Relaxed structures: Pm-3m NdZn(100) on Fm-3m Pd(100)

5 cells of NdZn(100) on 9 of Pd(100), with [02-1] along [011]; the film is strained by +1.2% and +1.2% in the plane and −1.9% along its normal. The learned potential PET-MAD placed the film on the substrate, for up to three pairs of terminations. DFT then relaxed up to 6 Å on each side of the interface, with the rest of the substrate held and the rest of the film rigid, and the same atoms of each slab alone.

The interface (20 Nd, 54 Pd and 20 Zn atoms), relaxed in r2SCAN+rVV10:
94
Lattice="8.2673 0 0 0 8.2673 0 0 0 38.4" pbc="T T F"
Pd 1.38 1.379 7.273
Pd 4.136 1.379 7.273
Pd 6.891 1.379 7.273
Pd 1.38 4.134 7.273
Pd 4.136 4.134 7.273
Pd 6.891 4.134 7.273
Pd 1.38 6.89 7.273
Pd 4.136 6.89 7.273
Pd 6.891 6.89 7.273
Pd 0.001 0 9.193
Pd 2.757 0 9.193
Pd 5.512 0 9.193
Pd 0.001 2.756 9.193
Pd 2.757 2.756 9.193
Pd 5.512 2.756 9.193
Pd 0.001 5.512 9.193
Pd 2.757 5.512 9.193
Pd 5.512 5.512 9.193
Pd 1.379 1.379 11.125
Pd 4.135 1.379 11.125
Pd 6.891 1.379 11.125
Pd 1.379 4.135 11.125
Pd 4.135 4.135 11.125
Pd 6.891 4.135 11.125
Pd 1.379 6.89 11.125
Pd 4.135 6.89 11.125
Pd 6.891 6.89 11.125
Pd 0.001 0.001 13.101
Pd 2.732 0.019 13.052
Pd 5.489 2.744 13.062
Pd 8.251 2.731 13.052
Pd 2.744 2.781 13.062
Pd 0.019 5.538 13.053
Pd 2.781 5.526 13.062
Pd 5.526 5.489 13.063
Pd 5.539 8.25 13.052
Pd 4.089 1.374 14.945
Pd 6.896 4.087 14.947
Pd 1.374 4.18 14.947
Pd 4.182 6.896 14.948
Pd 6.803 1.317 15.083
Pd 1.318 1.467 15.081
Pd 4.134 4.135 15.133
Pd 6.952 6.802 15.083
Pd 1.468 6.951 15.081
Pd 0.005 0.002 17.021
Pd 2.873 0.436 17.098
Pd 7.833 2.875 17.103
Pd 0.439 5.4 17.098
Pd 5.398 7.831 17.103
Pd 5.154 2.398 17.151
Pd 2.399 3.112 17.155
Pd 5.871 5.15 17.154
Pd 3.116 5.871 17.157
Zn 6.582 0.989 18.634
Zn 0.98 1.69 18.644
Zn 4.136 4.132 18.562
Zn 7.282 6.579 18.632
Zn 1.694 7.29 18.643
Nd 3.67 1.563 19.792
Nd 6.694 3.667 19.816
Nd 1.56 4.599 19.782
Nd 4.602 6.697 19.804
Nd 8.262 8.261 20.763
Zn 4.119 4.124 21.735
Zn 5.677 0.877 21.928
Zn 0.893 2.582 21.915
Zn 7.397 5.676 21.94
Zn 2.579 7.371 21.926
Nd 3.306 1.644 23.684
Nd 6.613 3.297 23.684
Nd 1.653 4.951 23.684
Nd 4.96 6.604 23.684
Nd -0.001 8.258 23.684
Zn 5.786 0.817 25.475
Zn 0.826 2.47 25.475
Zn 4.133 4.124 25.475
Zn 7.44 5.777 25.475
Zn 2.479 7.431 25.475
Nd 3.304 1.64 27.326
Nd 6.61 3.293 27.326
Nd 1.65 4.947 27.326
Nd 4.957 6.6 27.326
Nd 8.264 8.254 27.326
Zn 5.788 0.812 29.273
Zn 0.828 2.465 29.273
Zn 4.135 4.119 29.273
Zn 7.442 5.772 29.273
Zn 2.482 7.426 29.273
Nd 3.306 1.635 30.966
Nd 6.613 3.288 30.966
Nd 1.653 4.942 30.966
Nd 4.96 6.595 30.966
Nd -0.001 8.249 30.966

The strained slab of Pm-3m NdZn(100) alone (20 Nd and 20 Zn atoms), relaxed in r2SCAN+rVV10:
40
Lattice="8.2673 0 0 0 8.2673 0 0 0 25.92" pbc="T T F"
Zn 4.128 4.137 6.684
Zn 6.137 0.747 6.833
Zn 0.739 2.128 6.833
Zn 7.517 6.144 6.833
Zn 2.122 7.526 6.834
Nd 3.394 1.657 8.406
Nd 6.608 3.402 8.407
Nd 1.648 4.87 8.406
Nd 4.862 6.616 8.407
Nd 8.262 0.002 8.705
Zn 5.722 0.856 10.342
Zn 0.846 2.544 10.342
Zn 4.128 4.137 10.29
Zn 7.409 5.73 10.342
Zn 2.535 7.419 10.342
Nd 8.261 0.004 12.134
Nd 3.3 1.657 12.134
Nd 6.607 3.311 12.134
Nd 1.647 4.964 12.134
Nd 4.954 6.618 12.134
Zn 5.78 0.83 13.925
Zn 0.82 2.484 13.925
Zn 4.127 4.137 13.925
Zn 7.434 5.791 13.925
Zn 2.474 7.444 13.925
Nd 8.258 0 15.776
Nd 3.298 1.653 15.776
Nd 6.604 3.307 15.776
Nd 1.644 4.96 15.776
Nd 4.951 6.614 15.776
Zn 5.783 0.825 17.723
Zn 0.822 2.479 17.723
Zn 4.129 4.132 17.723
Zn 7.436 5.786 17.723
Zn 2.476 7.439 17.723
Nd 3.3 1.648 19.416
Nd 6.607 3.302 19.416
Nd 1.647 4.955 19.416
Nd 4.954 6.609 19.416
Nd 8.261 8.262 19.416

The interface (20 Nd, 54 Pd and 20 Zn atoms), relaxed in r2SCAN+rVV10:
94
Lattice="8.2673 0 0 0 8.2673 0 0 0 38.4" pbc="T T F"
Pd 1.38 1.379 6.765
Pd 4.136 1.379 6.765
Pd 6.891 1.379 6.765
Pd 1.38 4.134 6.765
Pd 4.136 4.134 6.765
Pd 6.891 4.134 6.765
Pd 1.38 6.89 6.765
Pd 4.136 6.89 6.765
Pd 6.891 6.89 6.765
Pd 0.001 0 8.685
Pd 2.757 0 8.685
Pd 5.512 0 8.685
Pd 0.001 2.756 8.685
Pd 2.757 2.756 8.685
Pd 5.512 2.756 8.685
Pd 0.001 5.512 8.685
Pd 2.757 5.512 8.685
Pd 5.512 5.512 8.685
Pd 1.379 1.379 10.616
Pd 4.135 1.379 10.616
Pd 6.891 1.379 10.616
Pd 1.379 4.135 10.616
Pd 4.135 4.135 10.616
Pd 6.891 4.135 10.616
Pd 1.379 6.89 10.616
Pd 4.135 6.89 10.616
Pd 6.891 6.89 10.616
Pd 5.512 0.003 12.546
Pd 5.52 2.755 12.545
Pd 0.004 5.516 12.546
Pd 2.755 5.508 12.545
Pd 0.003 0.014 12.561
Pd 2.746 0.001 12.56
Pd 2.758 2.744 12.56
Pd 0.015 2.757 12.561
Pd 5.514 5.512 12.563
Pd 4.189 1.35 14.55
Pd 1.382 1.379 14.505
Pd 4.114 4.085 14.486
Pd 6.938 4.11 14.49
Pd 4.09 6.915 14.483
Pd 6.919 6.936 14.488
Pd 6.85 1.411 14.556
Pd 1.411 4.181 14.55
Pd 1.351 6.843 14.551
Pd 5.507 5.514 16.201
Pd 8.219 0.09 16.487
Pd 2.822 2.66 16.478
Pd 0.101 2.819 16.486
Pd 2.674 8.209 16.479
Pd 5.5 2.822 16.697
Pd 2.815 5.532 16.674
Pd 8.204 5.492 16.684
Pd 5.546 8.209 16.668
Nd 3.905 0.799 18.681
Nd 7.182 1.925 18.687
Nd 1.986 3.865 18.691
Nd 5.572 5.501 18.741
Nd 0.855 7.14 18.68
Zn 1.425 1.367 20.715
Zn 4.732 3.097 20.679
Zn 7.964 4.668 20.689
Zn 3.161 6.327 20.683
Zn 6.39 7.9 20.691
Nd 3.925 0.532 22.371
Nd 7.204 2.201 22.376
Nd 2.267 3.858 22.375
Nd 5.561 5.497 22.436
Nd 0.597 7.136 22.373
Zn 1.431 1.364 24.149
Zn 4.737 3.018 24.149
Zn 8.044 4.671 24.149
Zn 3.084 6.325 24.149
Zn 6.391 7.978 24.149
Nd 3.911 0.538 25.94
Nd 7.218 2.191 25.94
Nd 2.257 3.845 25.94
Nd 5.564 5.498 25.94
Nd 0.604 7.151 25.94
Zn 1.436 1.363 27.83
Zn 4.743 3.017 27.83
Zn 8.05 4.67 27.83
Zn 3.09 6.324 27.83
Zn 6.397 7.977 27.83
Nd 3.914 0.53 29.715
Nd 7.221 2.184 29.715
Nd 2.261 3.837 29.715
Nd 5.568 5.49 29.715
Nd 0.607 7.144 29.715
Zn 1.438 1.358 31.416
Zn 4.745 3.011 31.416
Zn 8.052 4.665 31.416
Zn 3.091 6.318 31.416
Zn 6.398 7.972 31.416

The strained slab of Pm-3m NdZn(100) alone (20 Nd and 20 Zn atoms), relaxed in r2SCAN+rVV10:
40
Lattice="8.2673 0 0 0 8.2673 0 0 0 25.92" pbc="T T F"
Nd 3.929 0.544 6.862
Nd 7.236 2.198 6.862
Nd 2.276 3.851 6.862
Nd 5.582 5.505 6.862
Nd 0.622 7.158 6.862
Zn 1.449 1.371 8.458
Zn 4.756 3.025 8.457
Zn 8.062 4.678 8.458
Zn 3.102 6.331 8.458
Zn 6.409 7.985 8.458
Nd 3.929 0.544 10.296
Nd 7.236 2.198 10.296
Nd 2.276 3.851 10.296
Nd 5.582 5.505 10.296
Nd 0.622 7.158 10.296
Zn 1.449 1.372 12.073
Zn 4.756 3.025 12.073
Zn 8.062 4.679 12.073
Zn 3.102 6.332 12.073
Zn 6.409 7.986 12.073
Nd 3.929 0.545 13.864
Nd 7.236 2.199 13.864
Nd 2.275 3.852 13.864
Nd 5.582 5.505 13.864
Nd 0.622 7.159 13.864
Zn 1.454 1.371 15.753
Zn 4.761 3.024 15.753
Zn 8.068 4.678 15.753
Zn 3.108 6.331 15.753
Zn 6.415 7.985 15.753
Nd 3.932 0.537 17.639
Nd 7.239 2.191 17.639
Nd 2.279 3.844 17.639
Nd 5.586 5.498 17.639
Nd 0.625 7.151 17.639
Zn 1.456 1.365 19.34
Zn 4.763 3.019 19.34
Zn 8.07 4.672 19.34
Zn 3.11 6.326 19.34
Zn 6.417 7.979 19.34
